Relaxed structures: amorphous SiO2/HfO2 with an oxide layer of 50% Ac and 50% Al

Each slab has the added oxide between SiO2 below and HfO2 above. Learned potentials melted, quenched and relaxed it. DFT then relaxed only its middle, for up to 12 steps.

A slab (Ac4Al4Hf24O108Si24), relaxed in r2SCAN:
164
Lattice="10.5 0 0 0 10.5 0 0 0 29" pbc="T T F"
O 5.556 5.339 5.305
O 2.915 6.08 5.332
O 3.831 10.454 5.344
O 4.749 7.971 5.426
O 6.627 9.704 5.448
O 1.243 9.675 5.579
Si 4.431 6.442 5.81
O 9.223 9.119 5.847
O 7.293 3.114 5.857
Si 5.069 9.499 5.884
O 1.045 4.351 5.966
O 0.517 7.113 5.964
Si 2.395 0.167 6.143
O 1.891 1.73 6.197
Si 1.555 5.878 6.221
O 9.864 2.401 6.269
Si 6.113 4.17 6.303
Si 0.204 8.68 6.356
Si 7.862 9.688 6.525
Si 0.844 2.901 6.702
Si 8.362 2.306 6.835
O 4.822 3.277 6.776
O 8.015 0.734 7.014
O 4.457 6.346 7.425
O 5.171 9.845 7.483
O 6.718 4.893 7.642
O 2.683 10.059 7.629
O 7.599 8.615 7.74
O 1.917 5.953 7.803
O 0.293 8.938 7.963
O 8.348 3.036 8.305
O 0.941 3.118 8.316
Si 4.509 2.993 8.355
Si 3.371 5.82 8.487
Si 4.021 10.445 8.465
O 3.85 1.557 8.554
Si 7.117 3.914 8.886
O 3.652 4.265 8.905
O 5.875 2.949 9.218
Si 7.628 8.636 9.338
Si 0.168 8.887 9.572
O 7.147 7.157 9.765
Si 0.61 3.033 9.89
O 3.415 6.618 9.887
O 9.115 8.72 9.913
O 4.208 9.798 9.938
O 1.025 7.624 10.035
O 6.785 9.819 10.001
O 10.293 4.399 10.295
O 7.487 4.659 10.27
O 10.083 1.883 10.421
O 0.607 10.091 10.553
O 1.977 2.951 10.666
Si 7.589 6.128 10.895
Si 2.254 7.083 10.928
Si 5.501 10.068 10.975
Si 10.433 0.732 11.516
O 5.362 1.039 11.518
O 9.152 6.327 11.539
Si 0.016 5.243 11.618
O 1.534 5.799 11.666
O 6.587 6.385 12.137
O 2.796 7.985 12.096
O 5.687 8.88 12.168
O 9.008 0.368 12.315
Ac 3.435 2.421 12.286
O 1.019 1.093 12.654
Si 6.557 7.79 13.019
O 10.214 4.918 13.171
O 8.129 8.037 13.416
Al 9.223 6.558 13.462
O 3.912 0.379 13.573
Si 8.235 0.703 13.713
O 6.707 0.189 13.92
O 8.427 2.299 14.024
Ac 3.041 8.787 14.22
O 2.173 3.302 14.288
O 8.035 5.558 14.309
Si 5.251 0.745 14.391
O 5.799 7.415 14.448
O 5.387 2.349 14.475
O 0.047 7.266 14.457
Al 8.326 3.88 14.757
O 9.044 10.471 14.945
Ac 0.608 1.682 14.977
Ac 1.66 5.265 15.372
O 1.108 9.767 15.387
Hf 9.924 8.788 15.591
O 4.789 0.136 15.844
O 9.765 3.909 15.761
Hf 6.882 6.359 15.8
O 6.922 4.162 15.905
Al 5.52 3.126 16.002
O 3.154 7.236 16.12
O 4.035 3.917 16.386
O 8.401 7.42 16.483
O 0.532 2.473 17.508
O 5.707 6.186 17.501
O 5.547 2.12 17.584
O 10.335 8.551 17.624
O 0.319 5.705 17.677
Hf 4.292 0.223 17.756
Hf 9.602 3.926 17.774
O 5.378 8.954 17.782
Hf 3.876 7.428 17.922
O 2.765 9.453 18.046
O 3.134 5.488 18.145
Al 9.312 7.072 18.185
O 3.026 1.742 18.327
Hf 3.953 3.629 18.337
O 8.338 5.477 18.283
O 8.141 2.858 18.48
O 7.728 0.197 19.121
O 7.85 7.603 19.223
Hf 1.097 8.963 19.162
Hf 6.748 1.885 19.284
Hf 1.277 2.143 19.294
Hf 6.634 5.835 19.263
Hf 1.496 5.603 19.358
O 2.443 7.428 19.44
Hf 6.614 9.114 19.35
O 5.535 3.941 19.634
O 0.443 0.316 19.723
O 5.171 0.34 19.698
O 2.497 3.774 19.739
O 10.498 3.858 19.726
O 10.433 7.232 19.764
O 5.275 7.312 19.808
O 1.198 2.085 21.416
O 6.448 2.085 21.414
O 1.199 5.585 21.418
O 6.449 5.586 21.416
O 1.202 9.08 21.421
O 6.45 9.083 21.417
O 3.921 2.093 21.61
O 9.171 2.084 21.608
O 3.92 5.595 21.612
O 9.172 5.588 21.612
O 3.921 9.09 21.611
O 9.173 9.084 21.611
Hf 5.037 0.341 21.897
Hf 10.287 0.335 21.899
Hf 5.036 3.844 21.898
Hf 10.287 3.836 21.898
Hf 5.039 7.342 21.9
Hf 10.29 7.336 21.903
Hf 2.451 2.091 23
Hf 7.699 2.084 22.998
Hf 2.451 5.591 23.004
Hf 7.702 5.585 23.001
Hf 2.454 9.089 23.005
Hf 7.702 9.084 23.001
O 1.156 0.341 23.373
O 3.597 0.342 23.422
O 6.404 0.339 23.372
O 8.847 0.335 23.423
O 1.155 3.841 23.374
O 3.597 3.843 23.424
O 6.405 3.839 23.372
O 8.846 3.833 23.422
O 1.16 7.336 23.379
O 3.603 7.343 23.431
O 6.41 7.337 23.374
O 8.851 7.337 23.429

A slab (Ac4Al4Hf24O108Si24), relaxed in r2SCAN:
164
Lattice="10.5 0 0 0 10.5 0 0 0 29" pbc="T T F"
O 7.792 6.409 5.298
O 9.318 0.576 5.412
O 5.131 6.697 5.406
O 0.735 9.336 5.436
O 4.4 3.028 5.488
O 6.5 4.325 5.451
O 9.634 3.344 5.582
O 7.236 1.981 5.737
O 1.735 3.892 5.673
O 2.828 7.731 5.695
O 10.344 5.91 5.789
Si 6.416 5.857 5.873
Si 8.843 1.992 6.072
Si 5.953 2.95 6.053
O 9.013 8.357 6.052
Si 9.833 9.723 6.148
Si 0.259 4.372 6.192
Si 9.035 6.769 6.254
Si 2.049 9.017 6.293
Si 3.193 3.701 6.401
O 2.794 10.474 6.401
Si 3.943 6.858 6.509
O 3.531 5.275 6.882
O 3.059 2.506 7.524
O 6.294 5.914 7.502
O 9.304 1.963 7.641
O 5.747 2.725 7.642
O 4.352 7.884 7.745
O 9.842 10.011 7.748
Si 2.815 0.906 7.753
O 0.318 4.396 7.82
O 8.743 6.346 7.826
O 1.593 8.544 7.776
O 1.346 0.961 8.444
Si 10.226 0.905 8.475
O 3.918 0.04 8.639
Si 7.461 5.685 8.604
Si 2.796 7.747 8.625
O 2.2 6.256 8.822
O 7.516 4.09 8.921
Si 6.451 2.849 9.076
Si 1.052 5.115 9.124
O 6.795 1.292 9.526
O 7.208 6.709 9.873
O 1.79 3.978 10.047
O 10.435 5.857 10.004
O 3.074 8.434 10.037
O 10.037 0.948 10.077
Si 3.428 10.009 10.138
O 5.439 3.421 10.203
Si 6.299 0.297 10.759
O 7.221 9.449 10.76
O 2.154 0.194 10.871
Si 7.552 7.823 11.039
O 4.792 10.176 10.955
Si 0.621 0.74 11.299
O 9.159 7.749 11.343
Si 2.051 3.415 11.546
Si 10.17 6.443 11.497
O 3.498 2.575 11.65
Si 5.128 2.832 11.661
O 6.054 1.48 11.92
O 1.003 2.225 11.919
O 1.012 7.047 12.233
O 9.517 5.324 12.414
O 6.762 7.369 12.365
O 10.497 10.372 12.438
O 1.993 4.483 12.724
O 5.372 3.817 12.889
Al 1.721 6.018 13.506
Ac 3.148 1.045 13.988
Si 6.765 7.706 13.976
Ac 10.091 8.719 14.076
O 7.552 9.112 14.185
O 7.459 2.99 14.295
Si 5.897 3.346 14.378
O 5.241 7.704 14.489
Ac 9.254 4.54 14.606
O 5.23 1.925 14.835
O 2.903 6.206 14.793
O 0.501 6.426 14.79
O 7.547 6.485 14.805
O 1.499 10.209 14.886
O 5.543 4.565 15.354
Ac 7.465 0.75 15.616
O 2.202 2.218 15.73
Hf 4.638 6.323 15.832
O 9.597 2.405 15.939
O 9.554 10.122 16.038
Hf 0.62 1.046 16.191
Al 1.657 6.411 16.248
Al 7.543 6.404 16.688
O 1.291 4.83 16.919
O 8.922 7.357 16.858
O 7.75 4.668 17.131
O 3.274 7.146 17.134
O 6.025 7.177 17.157
O 4.253 4.824 17.499
O 0.905 7.584 17.484
O 0.997 10.169 17.713
O 7.528 2.111 17.755
O 4.293 2.292 17.817
O 7.506 9.633 17.845
O 4.38 9.693 17.786
O 0.696 2.315 17.922
Hf 2.547 3.569 17.906
Hf 9.569 8.865 17.892
Hf 9.324 3.357 17.978
Hf 5.914 3.614 18.106
Hf 2.56 8.855 18.152
Al 5.931 8.867 18.387
O 9.893 4.917 18.949
Hf 4.284 0.918 19.343
O 2.443 5.061 19.33
Hf 4.285 6.15 19.286
Hf 0.692 6.297 19.297
O 9.506 10.437 19.31
Hf 7.66 0.818 19.392
Hf 0.821 0.944 19.432
O 5.792 4.909 19.507
O 9.813 7.787 19.621
O 2.546 10.326 19.619
O 5.943 10.288 19.639
O 5.973 2.313 19.749
O 2.474 2.367 19.701
O 9.307 2.381 19.726
O 2.499 7.635 19.718
O 5.532 7.718 19.652
O 0.696 1.226 21.415
O 4.193 1.227 21.415
O 7.694 1.228 21.416
O 0.696 6.477 21.407
O 4.196 6.479 21.407
O 7.697 6.478 21.408
O 0.696 3.753 21.605
O 4.193 3.753 21.602
O 7.694 3.754 21.604
O 0.695 9.005 21.604
O 4.201 9.006 21.603
O 7.699 9.007 21.601
Hf 2.444 2.636 21.897
Hf 5.943 2.639 21.894
Hf 9.444 2.638 21.896
Hf 2.448 7.89 21.887
Hf 5.949 7.89 21.888
Hf 9.446 7.889 21.89
Hf 0.697 5.225 22.992
Hf 4.195 5.226 22.99
Hf 7.696 5.226 22.992
Hf 0.696 10.473 22.998
Hf 4.198 10.473 22.997
Hf 7.697 10.474 22.998
O 2.443 1.266 23.373
O 5.941 1.27 23.37
O 9.448 1.268 23.37
O 2.446 4.076 23.422
O 5.943 4.08 23.416
O 9.445 4.078 23.419
O 2.444 6.518 23.36
O 5.946 6.521 23.362
O 9.448 6.519 23.364
O 2.449 9.324 23.417
O 5.951 9.327 23.419
O 9.444 9.325 23.422

A slab (Ac4Al4Hf24O108Si24), relaxed in r2SCAN:
164
Lattice="10.5 0 0 0 10.5 0 0 0 29" pbc="T T F"
O 3.676 7.601 5.115
O 3.082 10.198 5.249
O 5.307 5.463 5.33
O 2.122 2.226 5.412
O 2.661 4.949 5.405
O 0.123 4.007 5.607
O 5.762 9.239 5.622
Si 3.829 6.07 5.712
O 0.396 0.261 5.84
Si 4.127 9.036 5.794
O 7.866 4.524 5.864
O 7.292 7.121 5.855
O 8.358 9.813 5.919
Si 1.979 0.696 5.988
O 8.884 2.026 5.965
Si 1.704 3.715 5.968
Si 6.698 5.622 6.211
Si 9.169 3.607 6.289
Si 7.172 8.71 6.288
Si 9.377 0.523 6.417
O 3.804 6.419 7.295
O 4.008 9.13 7.411
O 2.336 0.606 7.582
O 1.901 3.538 7.571
O 6.119 5.39 7.763
O 9.402 3.874 7.874
O 7.287 8.563 7.922
O 9.405 0.626 8.044
O 8.967 6.445 8.158
Si 3.455 10.267 8.406
Si 4.685 5.792 8.486
Si 9.754 5.168 8.779
O 0.86 5.498 8.831
Si 8.414 7.812 8.832
O 4.608 0.813 8.929
Si 1.99 4.317 8.972
O 3.585 4.689 9.107
O 9.671 8.84 9.17
Si 9.7 10.461 9.478
O 2.796 9.465 9.667
O 4.975 6.707 9.769
O 0.53 0.717 10.068
O 1.326 3.355 10.11
O 7.72 7.41 10.221
O 9.234 4.897 10.284
Si 4.545 1.246 10.5
O 8.503 0.167 10.574
O 3.015 1.642 10.685
Si 1.423 1.896 10.807
O 5.638 2.236 11.127
Si 3.222 9.398 11.209
O 4.605 10.314 11.348
Si 4.629 6.575 11.354
O 3.734 7.951 11.711
Si 9.714 5.333 11.774
O 0.522 6.209 11.843
Si 7.5 7.303 11.807
O 3.747 5.454 11.992
Si 8.241 10.291 12.134
O 6.004 6.835 12.161
O 1.113 1.831 12.38
O 7.583 8.821 12.381
O 2.198 9.786 12.38
O 8.494 6.214 12.462
O 9.914 3.929 12.615
O 7.09 0.774 12.732
Si 6.278 2.229 12.661
O 7.257 3.439 12.993
O 9.598 10.321 12.961
Ac 2.178 6.612 13.416
Hf 0.879 0.258 13.631
O 5.128 2.028 13.789
Ac 4.918 9.863 13.937
Si 10.416 3.453 14.052
O 1.345 4.157 14.425
O 10.357 1.923 14.622
Al 7.582 3.884 14.654
O 0.731 8.774 14.653
O 3.482 8.222 15.043
O 9.338 4.247 15.088
O 2.371 0.295 15.223
O 6.209 8.385 15.265
O 6.144 4.493 15.397
O 3.355 5.431 15.362
O 7.512 2.352 15.587
Si 2.363 4.272 15.746
Al 2.155 9.069 15.721
Hf 5.377 2.57 15.904
O 3.094 2.835 16.001
O 5.606 0.546 16.069
O 8.293 9.87 16.073
Hf 8.997 1.26 16.408
O 9.679 6.607 16.392
Hf 9.935 8.543 16.364
Al 6.584 9.605 16.438
O 0.176 0.071 16.564
Ac 5.175 6.597 16.573
Al 10.06 4.931 16.662
Hf 1.687 1.448 16.959
O 1.345 4.69 16.968
O 1.486 8.262 17.146
O 10.395 2.501 17.268
O 5.47 3.208 17.758
O 5.904 8.983 17.894
O 9.182 4.529 18.1
O 2.366 0.039 18.194
O 9.346 8.613 18.259
O 8.47 1.097 18.398
O 3.294 6.321 18.518
O 2.286 2.642 18.607
O 6.463 5.846 18.675
Hf 2.11 7.923 19.032
Hf 9.513 2.841 19.205
Hf 2.2 4.73 19.288
Hf 5.86 4.17 19.395
O 0.921 6.39 19.443
Ac 8.832 6.495 19.45
Hf 5.534 9.863 19.612
Hf 9.427 10.116 19.584
O 4.475 1.016 19.708
O 0.243 1.19 19.753
Hf 2.495 1.084 19.854
O 3.903 8.806 20.036
O 7.666 3.507 20.066
O 0.493 3.84 20.12
O 3.96 4.016 20.116
O 0.616 9.009 20.113
O 7.548 9.251 20.13
O 2.292 5.076 21.725
O 5.794 5.078 21.726
O 9.283 5.077 21.728
O 2.29 10.324 21.72
O 5.79 10.327 21.715
O 9.281 10.326 21.717
O 2.294 2.547 21.913
O 5.791 2.55 21.919
O 9.289 2.55 21.916
O 2.293 7.797 21.916
O 5.795 7.796 21.919
O 9.292 7.796 21.916
Hf 0.542 3.663 22.205
Hf 4.043 3.663 22.207
Hf 7.54 3.666 22.21
Hf 0.541 8.911 22.201
Hf 4.045 8.91 22.2
Hf 7.542 8.912 22.2
Hf 2.292 1.074 23.303
Hf 5.79 1.072 23.303
Hf 9.288 1.076 23.302
Hf 2.293 6.326 23.308
Hf 5.794 6.325 23.313
Hf 9.291 6.327 23.312
O 0.543 2.22 23.726
O 4.039 2.219 23.732
O 7.54 2.221 23.733
O 0.543 5.029 23.68
O 4.042 5.029 23.682
O 7.539 5.03 23.69
O 0.543 7.472 23.731
O 4.043 7.471 23.73
O 7.545 7.474 23.735
O 0.534 10.279 23.673
O 4.044 10.277 23.673
O 7.537 10.279 23.674

A slab (Ac4Al4Hf24O108Si24), relaxed in r2SCAN:
164
Lattice="10.5 0 0 0 10.5 0 0 0 29" pbc="T T F"
O 2.317 4.683 5.134
O 4.77 3.497 5.328
O 10.159 4.002 5.297
O 4.715 6.122 5.405
O 7.372 3.883 5.687
Si 3.841 4.795 5.727
O 1.594 2.268 5.908
Si 1.159 3.825 5.923
O 6.919 7.622 5.939
O 6.469 1.469 6.16
Si 6.066 3.047 6.211
Si 8.874 3.632 6.248
O 2.811 0.039 6.281
O 8.157 9.908 6.281
Si 5.41 7.195 6.415
O 8.982 2.022 6.542
O 4.389 8.449 6.483
O 9.612 7.793 6.695
Si 7.846 0.887 6.838
Si 8.081 8.376 6.823
Si 2.26 1.358 7.057
Si 3.17 9.232 7.174
O 3.602 4.779 7.326
O 1.856 8.238 7.341
O 1.033 4.197 7.51
O 8.996 4.578 7.571
O 5.712 3.369 7.783
Si 0.318 7.854 7.816
O 3.384 2.216 7.869
O 5.585 6.609 7.93
O 1.217 0.791 8.16
Si 4.162 3.597 8.268
O 7.768 0.681 8.423
Si 10.361 4.846 8.424
O 7.567 8.204 8.382
O 0.245 6.421 8.59
O 3.718 9.927 8.55
O 10.392 9.069 8.792
Si 6.592 7.131 9.09
Si 0.515 10.45 9.363
O 4.211 4.337 9.651
O 7.366 5.912 9.844
Si 8.19 1.141 9.919
O 10.44 4.31 9.924
O 8.447 2.73 10.052
Si 3.269 9.609 10.129
O 9.715 0.526 10.163
O 5.882 7.919 10.332
O 1.742 10.175 10.393
O 3.125 8.018 10.568
O 7.086 0.809 11.034
Si 9.487 3.551 10.97
O 4.317 10.307 11.086
Si 4.321 4.339 11.243
Si 7.258 5.44 11.403
O 3.84 2.868 11.612
O 5.875 4.659 11.675
O 3.356 5.566 11.692
O 8.565 4.6 11.828
O 10.431 2.663 11.925
Si 3.261 7.15 11.948
Si 6.069 7.953 11.942
Al 5.68 0.325 11.984
O 7.209 6.823 12.328
O 6.574 9.341 12.565
O 4.693 7.559 12.688
O 2.121 7.501 13.01
Al 3.705 2.392 13.229
Si 0.375 2.262 13.438
O 4.904 1.041 13.475
O 2.007 1.948 13.643
Ac 9.205 9.116 13.579
O 9.974 6.504 13.84
O 10.224 0.85 13.888
O 4.08 3.834 14.067
O 10.424 3.613 14.263
Al 1.127 7.121 14.397
Si 10.262 5.166 14.814
O 0.81 8.722 14.992
O 6.375 3.694 15.328
O 7.59 9.121 15.262
Ac 2.303 10.488 15.273
O 1.201 5.676 15.412
Si 4.74 3.815 15.507
Ac 6.008 7.305 15.677
Ac 6.38 0.705 15.764
O 8.985 5.131 15.883
O 4.351 9.149 16.049
Al 7.905 3.745 16.112
O 8.469 2.116 16.223
O 4.268 2.339 16.167
O 4.448 5.271 16.211
O 2.641 0.287 17.713
O 7.708 4.081 17.823
O 7.835 7.281 17.772
O 7.84 0.126 17.894
O 10.369 0.217 17.891
O 2.62 3.783 17.948
O 2.72 7.293 17.907
O 5.216 7.303 17.932
O 5.206 0.388 17.964
O 10.252 3.74 18.033
O 10.36 7.307 17.99
Hf 9.143 1.9 18.148
O 5.113 3.756 18.19
Hf 3.811 5.493 18.236
Hf 3.888 9.021 18.161
Hf 3.869 2.097 18.278
Hf 9.141 5.589 18.259
Hf 9.084 8.986 18.307
Hf 1.258 0.278 19.442
Hf 1.306 7.293 19.441
Hf 6.512 0.282 19.51
O 7.652 2.069 19.527
Hf 1.221 3.764 19.451
Hf 6.535 3.836 19.528
Hf 6.531 7.271 19.5
O 2.397 9.082 19.629
O 2.384 1.983 19.686
O 2.36 5.534 19.711
O 7.716 5.596 19.76
O 7.69 8.978 19.767
O 10.377 1.958 19.905
O 10.375 5.54 19.901
O 5.127 5.606 19.915
O 5.133 9.052 19.861
O 10.359 9.058 19.91
O 5.141 1.978 19.975
O 1.023 0.284 21.595
O 6.274 0.278 21.602
O 1.021 3.786 21.599
O 6.272 3.783 21.602
O 1.016 7.293 21.597
O 6.268 7.282 21.601
O 3.748 0.284 21.795
O 8.997 0.285 21.79
O 3.748 3.784 21.796
O 8.995 3.786 21.791
O 3.743 7.285 21.793
O 8.992 7.287 21.79
Hf 4.863 2.034 22.088
Hf 10.113 2.035 22.08
Hf 4.86 5.536 22.087
Hf 10.11 5.538 22.081
Hf 4.862 9.034 22.086
Hf 10.112 9.036 22.079
Hf 2.276 0.283 23.18
Hf 7.531 0.281 23.182
Hf 2.276 3.784 23.183
Hf 7.528 3.783 23.183
Hf 2.273 7.286 23.181
Hf 7.526 7.284 23.183
O 0.984 2.037 23.552
O 3.425 2.034 23.609
O 6.237 2.036 23.558
O 8.677 2.033 23.603
O 0.981 5.54 23.552
O 3.421 5.535 23.609
O 6.234 5.536 23.556
O 8.675 5.535 23.606
O 0.983 9.04 23.552
O 3.424 9.032 23.608
O 6.234 9.033 23.559
O 8.677 9.035 23.606

A slab (Ac4Al4Hf24O108Si24), relaxed in r2SCAN:
164
Lattice="10.5 0 0 0 10.5 0 0 0 29" pbc="T T F"
O 1.498 8.148 5.164
O 4.139 8.991 5.293
O 9.318 9.075 5.266
O 6.758 9.815 5.533
O 3.448 6.298 5.584
Si 2.994 7.885 5.767
Si 0.307 8.926 5.955
O 0.81 10.486 6.058
Si 5.265 9.789 6.22
Si 8.231 9.89 6.192
O 5.073 0.924 6.394
O 8.931 0.849 6.583
O 4.364 3.748 6.624
O 0.397 2.699 6.836
Si 3.603 5.219 6.844
Si 0.012 1.104 6.946
Si 4.455 2.186 7.231
O 2.082 4.79 7.275
O 2.952 1.601 7.429
O 2.825 8.132 7.374
O 10.45 8.149 7.373
O 5.263 8.869 7.597
O 8.076 9.159 7.625
Si 1.056 3.74 7.945
O 4.382 6.175 7.952
O 8.307 6.559 8.044
Si 4.171 7.804 8.233
Si 9.045 8.014 8.203
O 0.596 0.721 8.444
O 5.297 2.321 8.63
O 6.665 4.502 8.745
Si 2.056 1.378 8.762
O 10.365 4.466 8.751
O 1.788 2.939 9.145
Si 7.545 5.771 9.244
O 7.693 2.209 9.528
Si 6.366 3.112 9.492
O 9.511 8.296 9.738
O 3.85 7.988 9.774
O 6.771 6.959 10.021
O 2.644 0.754 10.165
Si 9.935 4.401 10.331
O 9.276 0.368 10.43
O 8.531 5.183 10.383
O 4.645 5.51 10.56
Si 8.506 1.717 10.827
Si 9.18 9.345 10.926
O 5.869 3.325 11.009
Si 4.123 6.969 10.99
O 9.618 2.939 11.061
O 0.477 5.359 11.126
O 7.675 8.963 11.381
Si 6.819 7.603 11.517
Si 4.747 4.308 11.657
Si 3.036 0.539 11.762
O 4.683 0.482 11.781
O 3.339 3.619 11.845
O 2.783 6.637 11.796
O 5.231 7.752 11.868
O 7.443 1.266 12
O 10.18 9.274 12.191
O 2.341 9.569 12.188
Si 1.446 5.914 12.293
Si 6.04 0.685 12.701
O 7.381 6.679 12.724
O 2.53 1.526 12.993
Si 1.051 8.944 12.979
O 5.169 4.886 13.09
O 0.853 7.264 13.08
Al 2.587 3.322 13.383
O 1.474 4.745 13.385
O 6.265 9.706 13.387
O 5.746 1.67 13.912
Al 6.119 6.068 13.851
O 1.109 9.373 14.533
Ac 9.378 6.225 14.632
O 5.273 7.461 14.574
Si 6.236 8.77 14.708
O 7.11 5.285 15.073
O 7.751 8.271 15.115
O 2.941 3.563 15.153
O 9.728 3.882 15.338
Ac 3.902 1.016 15.538
Ac 7.591 2.462 15.513
O 9.105 0.336 15.6
O 1.252 1.832 16.009
O 0.696 5.98 16.003
O 5.852 9.692 15.987
Hf 0.481 0.038 16.177
O 5.22 2.773 16.225
Ac 2.745 7.194 16.172
Hf 0.974 3.928 16.289
Al 4.105 4.026 16.684
Al 6.723 5.451 16.78
Hf 7.97 9.514 16.777
O 4.999 5.575 16.908
O 2.483 9.48 17.013
O 9.901 8.975 17.225
O 2.659 5.03 17.298
O 7.465 0.844 17.524
O 7.401 3.977 17.454
O 7.677 6.626 17.625
O 3.95 0.862 18.022
O 0.448 0.582 18.227
O 0.337 3.86 18.28
O 4.229 3.67 18.535
O 1.261 7.37 18.506
O 4.094 7.55 18.456
O 7.335 8.991 18.713
Hf 3.668 9.483 18.734
Hf 3.967 5.617 19.052
Hf 0.253 9.096 19.081
Hf 0.401 5.811 19.307
Hf 7.443 3.746 19.369
Hf 7.35 0.533 19.453
Hf 0.338 2.082 19.467
Hf 7.641 7.161 19.491
Hf 4.101 2.005 19.588
O 8.778 2.295 19.588
O 6.134 2.297 19.745
O 9.54 7.521 19.677
O 5.94 5.342 19.816
O 8.947 5.096 19.928
O 2.116 9.75 19.91
O 5.393 10.258 19.917
O 2.183 2.374 19.955
O 2.188 5.225 19.987
O 9.219 10.211 20.003
O 0.415 1.072 21.568
O 3.9 1.065 21.562
O 7.42 1.067 21.567
O 0.417 6.321 21.562
O 3.917 6.317 21.566
O 7.398 6.32 21.567
O 3.909 3.788 21.749
O 0.411 3.798 21.765
O 7.405 3.794 21.755
O 0.415 9.044 21.755
O 3.913 9.04 21.757
O 7.417 9.044 21.765
Hf 2.163 4.912 22.046
Hf 5.655 4.914 22.05
Hf 9.158 4.909 22.048
Hf 2.164 10.162 22.048
Hf 5.663 10.155 22.046
Hf 9.167 10.163 22.054
Hf 3.907 2.325 23.143
Hf 7.408 2.328 23.145
Hf 0.415 7.578 23.145
Hf 3.912 7.574 23.149
Hf 0.411 2.326 23.151
Hf 7.412 7.573 23.151
O 2.159 1.034 23.523
O 5.658 1.034 23.51
O 9.165 1.035 23.525
O 2.165 6.284 23.517
O 5.658 6.282 23.528
O 9.16 6.284 23.514
O 2.165 3.476 23.574
O 5.655 3.474 23.574
O 9.153 3.475 23.573
O 2.162 8.726 23.575
O 5.662 8.724 23.576
O 9.167 8.724 23.577

A slab (Ac4Al4Hf24O108Si24), relaxed in r2SCAN:
164
Lattice="10.5 0 0 0 10.5 0 0 0 29" pbc="T T F"
O 9.98 6.447 5.097
O 8.835 9.25 5.117
O 1.002 4.284 5.443
O 8.344 1.584 5.524
Si 9.176 7.733 5.735
O 8.813 4.104 5.838
O 4.013 0.08 5.898
O 3.7 4.014 5.86
Si 10.143 5.045 5.937
O 7.734 7.048 5.927
O 5.351 8.254 5.891
Si 8.335 0.041 6.046
O 2.123 1.965 5.963
O 6.27 3.27 6.109
Si 2.203 3.553 6.269
O 1.362 9.98 6.322
Si 7.845 2.907 6.359
O 6.756 10.362 6.386
O 5.545 5.747 6.479
Si 5.262 9.753 6.514
Si 2.582 0.539 6.551
Si 6.294 7.138 6.608
Si 5.084 4.227 6.677
O 10.095 8.07 7.032
O 9.394 0.018 7.301
Si 0.196 9.522 7.387
O 10.331 5.324 7.539
O 1.98 3.914 7.857
O 7.871 2.614 7.974
O 4.989 9.603 8.101
O 2.798 0.661 8.15
O 4.756 4.007 8.246
O 6.611 7.559 8.156
Si 0.583 4.335 8.586
O 10.26 2.956 8.759
O 0.914 9.46 8.836
Si 5.723 8.546 9.115
Si 8.728 3.048 9.261
Si 1.942 0.097 9.41
O 8.427 4.576 9.671
Si 4.534 3.961 9.822
O 4.461 7.845 9.811
O 0.917 4.837 10.064
O 6.613 9.383 10.189
O 1.219 1.305 10.296
O 1.987 7.133 10.34
O 3.991 5.354 10.376
O 8.512 1.98 10.458
O 3.655 2.712 10.494
O 5.88 3.42 10.675
O 9.736 6.686 10.686
Si 3.555 6.884 10.722
Si 8.396 5.703 10.864
Si 0.766 6.215 10.882
O 7.07 6.581 10.922
O 2.358 9.869 10.877
O 5.215 0.724 11.434
Si 4.932 2.309 11.459
Si 1.203 0.36 11.642
Si 6.349 10.038 11.647
O 10.067 0.206 11.873
Si 8.828 1.321 11.874
O 7.646 0.285 12.277
O 8.476 4.923 12.278
O 3.827 7.143 12.279
O 1.092 5.99 12.452
O 5.834 9.021 12.76
O 4.833 2.767 12.996
O 9.086 2.311 13.107
Ac 6.199 6.33 13.104
O 1.635 0.241 13.173
Ac 3.598 9.166 13.603
Al 8.726 3.969 13.779
Si 0.6 6.253 13.956
O 10.404 7.719 14.201
O 10.032 5.102 14.391
O 7.128 4.493 14.462
Ac 10.089 10.056 14.52
Si 4.547 2.705 14.586
O 3.566 1.431 14.874
O 4.057 4.17 15.045
O 1.797 6.16 15.044
O 4.522 7.235 15.04
O 7.324 7.63 15.203
O 5.849 2.304 15.497
O 0.781 1.783 15.585
O 8.784 3.233 15.663
O 1.919 9.573 15.65
Al 7.066 3.607 16.056
Hf 3.429 5.769 16.099
O 5.155 9.885 16.22
Ac 9.064 6.28 16.339
Hf 2.326 0.955 16.355
Hf 5.834 7.992 16.393
Al 9.893 2.29 16.529
O 9.479 0.673 17.111
O 7.085 5.095 17.078
Al 1.608 8.717 17.193
Hf 5.527 1.032 17.305
O 10.478 8.126 17.444
O 4.944 6.456 17.507
O 2.685 7.394 17.512
O 6.931 2.487 17.596
O 3.677 1.781 17.696
O 3.091 4.632 17.753
O 7.159 7.78 18.008
O 10.483 2.856 18.07
O 1.523 10.319 18.062
O 10.262 5.729 18.681
O 6.445 10.461 18.705
Hf 10.358 0.775 18.918
Hf 6.537 5.846 18.907
Hf 3.397 6.287 19.148
Hf 3.45 3.158 19.367
Hf 10.352 7.616 19.397
O 7.939 4.48 19.506
O 4.998 4.593 19.461
O 9.284 9.587 19.453
Hf 7.069 2.759 19.564
Hf 7.373 8.986 19.605
Hf 0.205 4.049 19.655
O 1.53 2.044 19.906
O 5.144 2.026 19.928
O 2.051 4.666 19.925
O 8.786 1.795 19.976
O 5.198 7.146 19.968
O 8.455 7.16 20.04
O 1.729 7.279 19.985
O 3.425 3.2 21.618
O 6.93 3.204 21.62
O 10.427 3.201 21.615
O 3.44 8.453 21.625
O 6.936 8.455 21.63
O 10.431 8.45 21.627
O 3.431 0.677 21.815
O 6.932 0.681 21.822
O 10.432 0.676 21.809
O 3.431 5.93 21.813
O 6.931 5.931 21.82
O 10.431 5.929 21.813
Hf 1.68 1.795 22.099
Hf 5.18 1.795 22.106
Hf 8.683 1.796 22.103
Hf 1.682 7.046 22.108
Hf 5.183 7.047 22.112
Hf 8.683 7.049 22.113
Hf 3.428 4.46 23.199
Hf 6.93 4.46 23.204
Hf 10.429 4.459 23.198
Hf 3.433 9.711 23.207
Hf 6.933 9.713 23.211
Hf 10.434 9.713 23.205
O 1.68 0.363 23.631
O 5.18 0.363 23.636
O 8.686 0.364 23.633
O 1.678 3.17 23.568
O 5.179 3.17 23.573
O 8.68 3.171 23.572
O 1.68 5.609 23.629
O 5.177 5.609 23.635
O 8.682 5.611 23.633
O 1.685 8.421 23.577
O 5.183 8.423 23.582
O 8.683 8.422 23.585
